Computed properties of MgZr3C (Pm-3m)

This crystal was modelled from MgZr3N (Pm-3m; itself a constructed crystal) by replacing N by C.

Method
Our DFT code relaxed the cell in r2SCAN, with our DFT code's soft PAW datasets, plane waves to 500 eV, Gaussian smearing of 0.1 eV. A copy was also relaxed with the hybrid HSE06 (our DFT code) and PBEsol (VASP).

Computing times, on virtual CPUs of a shared AMD EPYC server
Method | k-points | One run
r2SCAN (our DFT code) | 8×8×8 | 18 s on 1 CPU
r2SCAN (VASP) | 8×8×8 | not given
PBEsol (VASP) | 8×8×8 | not given
MS2 (GPAW) | 8×8×8 | not given
MS-PBEl (VASP) | 8×8×8 | not given
HSE06 (our DFT code) | 8×8×8 | 30 s on 4 CPUs
One run is the wall time to compute the 5-atom cell from scratch, at fixed geometry with those k-points, plus any analysis of its bands, orbitals and charges, which differs between methods.

The formation energy's elemental references include diamond-cubic C. HSE06 tends to make a metal's bands too wide and its moments too large, so a GGA is often nearer to measurement. The density of states is a broadened average over interpolated bands, and can be 20% or more from the value at the Fermi level itself.

Properties
Property | Method and value
Formation energy (eV/atom) | r2SCAN gives −0.437, HSE06 gives −0.431, PBEsol gives −0.375
Volume per atom (Å³) | r2SCAN gives 19.42, HSE06 gives 19.20, PBEsol gives 18.92
Bulk modulus (GPa) | HSE06 gives 130, PBEsol gives 127
Density of states at E_F (states/eV per atom) | r2SCAN gives 0.48, HSE06 gives 0.39, PBEsol gives 0.55
Shear modulus (GPa) | HSE06 gives 97, PBEsol gives 85

It has no band gap in r2SCAN, and the states at the Fermi level are mainly Zr d. It has none in HSE06 either. The machine-learned potential MACE-MPA-0 disagrees on the shear modulus, giving 56 GPa.

Stability
At 0 K, r2SCAN finds no imaginary vibration at the zone centre, though the machine-learned potential MACE-MPA-0 finds a vibration that is very soft or unstable.

Structure
data_MgZr3C
_symmetry_space_group_name_H-M 'Pm-3m'
_symmetry_Int_Tables_number 221
_cell_length_a 4.597
_cell_length_b 4.597
_cell_length_c 4.597
_cell_angle_alpha 90
_cell_angle_beta 90
_cell_angle_gamma 90
loop_
_atom_site_label
_atom_site_fract_x
_atom_site_fract_y
_atom_site_fract_z
C1 0.5 0.5 0.5
Mg1 0 0 0
Zr1 0 0.5 0.5